Relaxed crystal structures

BaPt(CN)4 (P4/mcc), relaxed in rev-vdW-DF2:
{"group": "P4/mcc", "cell": {"a": 7.485, "c": 7.502}, "sites": [["Pt", "2b", 0, 0, 0], ["Ba", "2c", 0.5, 0.5, 0.25], ["C", "8m", 0.2025, 0.1702, 0], ["N", "8m", 0.3204, 0.2729, 0]]}

B25C6N25 (Pm), relaxed in rev-vdW-DF2:
{"group": "Pm", "cell": {"a": 10.651, "b": 5.013, "c": 9.805, "beta": 107.85}, "sites": [["C", "2c", 0.069, 0.2439, 0.023], ["C", "2c", 0.9299, 0.2472, 0.9764], ["C", "1a", 0.1376, 0, 0.0463], ["C", "1a", 0.8591, 0, 0.9526], ["B", "1b", 0.1445, 0.5, 0.0493], ["N", "1b", 0.8608, 0.5, 0.9535], ["N", "2c", 0.4959, 0.2483, 0.1678], ["N", "2c", 0.9248, 0.2502, 0.3146], ["N", "2c", 0.3538, 0.25, 0.4546], ["N", "2c", 0.7829, 0.2501, 0.5976], ["N", "2c", 0.212, 0.2498, 0.7415], ["N", "2c", 0.6412, 0.2519, 0.8821], ["B", "2c", 0.3532, 0.249, 0.1199], ["B", "2c", 0.7822, 0.2502, 0.2659], ["B", "2c", 0.2107, 0.2499, 0.4088], ["B", "2c", 0.64, 0.25, 0.5499], ["B", "2c", 0.0688, 0.2498, 0.6943], ["B", "2c", 0.4979, 0.2512, 0.8356], ["B", "1a", 0.5684, 0, 0.1929], ["B", "1a", -0.0037, 0, 0.3384], ["B", "1a", 0.4254, 0, 0.4786], ["B", "1a", 0.8545, 0, 0.6225], ["B", "1a", 0.2836, 0, 0.7653], ["B", "1a", 0.7101, 0, 0.9046], ["B", "1b", 0.567, 0.5, 0.1923], ["B", "1b", -0.0036, 0.5, 0.3385], ["B", "1b", 0.4254, 0.5, 0.4784], ["B", "1b", 0.8545, 0.5, 0.622], ["B", "1b", 0.283, 0.5, 0.7651], ["B", "1b", 0.7144, 0.5, 0.9061], ["N", "1a", 0.2778, 0, 0.0938], ["N", "1a", 0.7108, 0, 0.2413], ["N", "1a", 0.1393, 0, 0.3858], ["N", "1a", 0.5684, 0, 0.5257], ["N", "1a", -0.0026, 0, 0.6693], ["N", "1a", 0.4271, 0, 0.8122], ["N", "1b", 0.2855, 0.5, 0.0969], ["N", "1b", 0.71, 0.5, 0.2403], ["N", "1b", 0.1394, 0.5, 0.3855], ["N", "1b", 0.5683, 0.5, 0.5254], ["N", "1b", -0.0026, 0.5, 0.6697], ["N", "1b", 0.4261, 0.5, 0.8118]]}

B9C2N9 (P1), relaxed in rev-vdW-DF2:
{"group": "P1", "cell": {"a": 10.935, "b": 5.013, "c": 9.863, "alpha": 90, "beta": 98.39, "gamma": 96.58}, "sites": [["C", "1a", 0.0672, 0.2607, 0], ["C", "1a", 0.0672, 0.7728, 0], ["C", "1a", 0.9371, 0.2315, 0], ["C", "1a", 0.9372, 0.737, 0], ["C", "1a", 0.1314, 0.0327, 0], ["C", "1a", 0.871, 0.9676, -0.0001], ["B", "1a", 0.1379, 0.5345, 0.0001], ["N", "1a", 0.8725, 0.4682, -0.0001], ["N", "1a", 0.2624, 0.0655, -0.0001], ["N", "1a", 0.2696, 0.5676, 0], ["B", "1a", 0.7317, 0.9326, -0.0001], ["B", "1a", 0.7357, 0.4342, 0], ["B", "1a", 0.3326, 0.3321, 0], ["B", "1a", 0.3332, 0.8344, 0], ["N", "1a", 0.4659, 0.3647, -0.0002], ["N", "1a", 0.4668, 0.8684, -0.0002], ["B", "1a", 0.534, 0.1346, -0.0001], ["B", "1a", 0.5327, 0.6319, -0.0001], ["N", "1a", 0.6675, 0.1687, -0.0002], ["N", "1a", 0.6667, 0.6648, -0.0002], ["N", "1a", 0.0453, 0.0116, 0.3336], ["N", "1a", 0.0452, 0.5116, 0.3332], ["N", "1a", 0.2452, 0.3116, 0.3329], ["N", "1a", 0.2452, 0.8116, 0.3329], ["N", "1a", 0.4453, 0.1116, 0.3333], ["N", "1a", 0.4453, 0.6116, 0.3334], ["N", "1a", 0.6453, 0.4116, 0.3337], ["N", "1a", 0.6453, 0.9116, 0.3336], ["N", "1a", 0.8453, 0.2116, 0.3333], ["N", "1a", 0.8453, 0.7115, 0.3333], ["B", "1a", 0.1118, 0.2781, 0.3329], ["B", "1a", 0.1118, 0.7783, 0.3329], ["B", "1a", 0.3119, 0.0782, 0.3333], ["B", "1a", 0.3119, 0.5782, 0.3333], ["B", "1a", 0.5121, 0.3783, 0.3338], ["B", "1a", 0.5121, 0.8783, 0.3337], ["B", "1a", 0.7121, 0.1783, 0.3338], ["B", "1a", 0.7121, 0.6783, 0.3338], ["B", "1a", 0.912, 0.4783, 0.3335], ["B", "1a", 0.912, 0.9783, 0.3331], ["N", "1a", 0.1565, 0.2893, 0.6674], ["N", "1a", 0.1565, 0.7893, 0.6674], ["N", "1a", 0.3564, 0.0893, 0.667], ["N", "1a", 0.3564, 0.5893, 0.667], ["N", "1a", 0.5564, 0.3893, 0.6669], ["N", "1a", 0.5564, 0.8893, 0.667], ["N", "1a", 0.7564, 0.1893, 0.6672], ["N", "1a", 0.7564, 0.6892, 0.6672], ["N", "1a", 0.9564, 0.4893, 0.6672], ["N", "1a", 0.9563, 0.9893, 0.6668], ["B", "1a", 0.023, 0.2558, 0.6677], ["B", "1a", 0.023, 0.756, 0.6677], ["B", "1a", 0.223, 0.0559, 0.6673], ["B", "1a", 0.223, 0.5559, 0.6673], ["B", "1a", 0.4231, 0.356, 0.6669], ["B", "1a", 0.4231, 0.8559, 0.667], ["B", "1a", 0.6232, 0.156, 0.667], ["B", "1a", 0.6232, 0.656, 0.667], ["B", "1a", 0.8232, 0.456, 0.6673], ["B", "1a", 0.8233, 0.956, 0.6678]]}

BeCN2 (Cc), relaxed in rev-vdW-DF2:
{"group": "Cc", "cell": {"a": 7.055, "b": 5.246, "c": 4.341, "beta": 114.81}, "sites": [["C", "4a", 0, 0.1158, 0], ["N", "4a", -0.0019, 0.1053, 0.3247], ["Be", "4a", 0.0033, 0.376, 0.5165], ["N", "4a", 0.003, 0.3425, 0.8757]]}

BeBCN3 (P1), relaxed in rev-vdW-DF2:
{"group": "P1", "cell": {"a": 4.403, "b": 4.403, "c": 3.542, "alpha": 102.23, "beta": 65.03, "gamma": 120.01}, "sites": [["C", "1a", 0, 0, 0], ["B", "1a", 0.3336, 0.6671, -0.0007], ["Be", "1a", 0.6679, 0.3334, -0.0042], ["N", "1a", 0.2983, 0.9786, -0.002], ["N", "1a", 0.0204, 0.3197, 0.0035], ["N", "1a", 0.6806, 0.7023, -0.0004]]}

BeB2CN4 (Cm), relaxed in rev-vdW-DF2:
{"group": "Cm", "cell": {"a": 8.699, "b": 5.108, "c": 4.308, "beta": 131.21}, "sites": [["C", "2a", 0, 0, 0], ["Be", "2a", 0.0032, 0.5, -0.0026], ["B", "4b", 0.2533, 0.2592, -0.0017], ["N", "2a", 0.1663, 0, 0.0014], ["N", "2a", 0.1757, 0.5, -0.006], ["N", "4b", 0.9218, 0.2296, 0.0013]]}

Be2B3C2N7 (P1), relaxed in rev-vdW-DF2:
{"group": "P1", "cell": {"a": 4.402, "b": 9.136, "c": 3.551, "alpha": 95.9, "beta": 65.2, "gamma": 104}, "sites": [["C", "1a", 0, 0, 0], ["N", "1a", 0.3068, 0.9986, -0.002], ["Be", "1a", 0.5724, 0.1496, -0.006], ["N", "1a", 0.923, 0.1356, 0.0014], ["B", "1a", 0.1374, 0.287, -0.0033], ["N", "1a", 0.4752, 0.3057, -0.0033], ["C", "1a", 0.7114, 0.4343, -0.002], ["N", "1a", 0.0129, 0.4204, -0.004], ["Be", "1a", 0.2832, 0.5712, -0.0019], ["N", "1a", 0.6425, 0.5721, 0.0026], ["B", "1a", 0.8693, 0.7195, 0.0009], ["N", "1a", 0.1916, 0.7259, 0.0044], ["B", "1a", 0.419, 0.8632, 0.0012], ["N", "1a", 0.7636, 0.866, 0.0019]]}

BeB2CN4 (P1), relaxed in rev-vdW-DF2:
{"group": "P1", "cell": {"a": 4.402, "b": 5.051, "c": 3.554, "alpha": 68.74, "beta": 102.56, "gamma": 90.11}, "sites": [["C", "1a", 0, 0.006, 0], ["N", "1a", 0.3056, 0.9987, -0.0017], ["Be", "1a", 0.4976, 0.26, -0.0098], ["N", "1a", 0.8572, 0.2459, -0.0012], ["B", "1a", 0.0091, 0.5077, 0.0054], ["N", "1a", 0.3304, 0.5192, 0.014], ["B", "1a", 0.4872, 0.762, 0.0044], ["N", "1a", 0.83, 0.7674, 0.0026]]}

Be2BCON3 (P1), relaxed in rev-vdW-DF2:
{"group": "P1", "cell": {"a": 4.422, "b": 5.225, "c": 3.536, "alpha": 67.15, "beta": 101.9, "gamma": 90.09}, "sites": [["C", "1a", 0, 0, 0], ["N", "1a", 0.3147, 0.9904, 0.0038], ["Be", "1a", 0.512, 0.2487, 0.0067], ["N", "1a", 0.8649, 0.2292, -0.0081], ["Be", "1a", 0.0164, 0.5064, -0.006], ["O", "1a", 0.3694, 0.523, 0.006], ["B", "1a", 0.5053, 0.7676, 0.0034], ["N", "1a", 0.8363, 0.7729, 0.0078]]}

Be2B3C2N7 (P1), relaxed in rev-vdW-DF2:
{"group": "P1", "cell": {"a": 4.395, "b": 4.395, "c": 22.575, "alpha": 92.05, "beta": 85.94, "gamma": 120}, "sites": [["B", "1a", 0, 0, 0], ["B", "1a", 0.3334, 0.6671, 0], ["B", "1a", 0.6664, 0.3334, 0], ["N", "1a", 0.3333, 0.0002, 0], ["N", "1a", -0.0002, 0.3335, 0.0005], ["N", "1a", 0.6665, 0.6667, 0.0001], ["C", "1a", 0.2812, 0.0007, 0.1438], ["B", "1a", 0.6146, 0.6678, 0.1438], ["Be", "1a", 0.9479, 0.3342, 0.1432], ["N", "1a", 0.5793, 0.9795, 0.1436], ["N", "1a", 0.3024, 0.3204, 0.1443], ["N", "1a", 0.9617, 0.7028, 0.1438], ["C", "1a", 0.5695, 0.0018, 0.2866], ["B", "1a", 0.9029, 0.6689, 0.2865], ["Be", "1a", 0.2361, 0.3353, 0.2861], ["N", "1a", 0.8675, 0.9807, 0.2863], ["N", "1a", 0.5907, 0.3216, 0.2871], ["N", "1a", 0.2498, 0.7039, 0.2866], ["C", "1a", 0.8573, 0.0015, 0.4294], ["B", "1a", 0.1907, 0.6686, 0.4293], ["Be", "1a", 0.524, 0.3349, 0.4289], ["N", "1a", 0.1553, 0.9803, 0.4292], ["N", "1a", 0.8785, 0.3212, 0.4299], ["N", "1a", 0.5377, 0.7035, 0.4294], ["C", "1a", 0.1432, 0.0011, 0.5718], ["B", "1a", 0.4766, 0.6682, 0.5717], ["Be", "1a", 0.8099, 0.3346, 0.5712], ["N", "1a", 0.4412, 0.9799, 0.5715], ["N", "1a", 0.1644, 0.3209, 0.5723], ["N", "1a", 0.8236, 0.7032, 0.5718], ["C", "1a", 0.4318, 0.0018, 0.7142], ["B", "1a", 0.7652, 0.6689, 0.7141], ["Be", "1a", 0.0985, 0.3353, 0.7135], ["N", "1a", 0.7298, 0.9806, 0.7139], ["N", "1a", 0.453, 0.3216, 0.7147], ["N", "1a", 0.1122, 0.7039, 0.7141], ["C", "1a", 0.7189, 0.0007, 0.8568], ["B", "1a", 0.0523, 0.6674, 0.8567], ["Be", "1a", 0.3858, 0.3341, 0.8562], ["N", "1a", 0.0169, 0.9794, 0.8569], ["N", "1a", 0.7404, 0.3203, 0.8569], ["N", "1a", 0.3993, 0.7026, 0.8569]]}

Be2B3C2N7 (P1), relaxed in rev-vdW-DF2:
{"group": "P1", "cell": {"a": 4.469, "b": 9.283, "c": 3.667, "alpha": 53.72, "beta": 65.73, "gamma": 103.7}, "sites": [["C", "1a", 0, 0, 0], ["Be", "1a", 0.5755, 0.1468, -0.019], ["B", "1a", 0.1386, 0.2841, -0.0048], ["C", "1a", 0.7144, 0.4298, 0.0024], ["Be", "1a", 0.2832, 0.5693, -0.0015], ["B", "1a", 0.8565, 0.7149, -0.003], ["B", "1a", 0.4268, 0.8569, -0.0036], ["N", "1a", 0.196, 0.923, 0.2432], ["N", "1a", 0.7968, 0.0632, 0.2488], ["N", "1a", 0.347, 0.219, 0.2726], ["N", "1a", 0.924, 0.3612, 0.1991], ["N", "1a", 0.5131, 0.4921, 0.2609], ["N", "1a", 0.0505, 0.6387, 0.2793], ["N", "1a", 0.668, 0.8047, 0.2033]]}

Be2B3C2N7 (Cm), relaxed in rev-vdW-DF2:
{"group": "Cm", "cell": {"a": 4.368, "b": 17.943, "c": 3.561, "beta": 115.58}, "sites": [["B", "2a", 0, 0, 0], ["N", "2a", 0.331, 0, -0.0028], ["B", "4b", 0.4906, 0.0707, -0.0001], ["N", "4b", 0.8313, 0.0707, -0.0009], ["C", "4b", -0.0012, 0.1387, 0.0001], ["N", "4b", 0.3122, 0.1369, 0.0018], ["Be", "4b", 0.5018, 0.2145, 0.0045], ["N", "4b", 0.8564, 0.2029, -0.002]]}
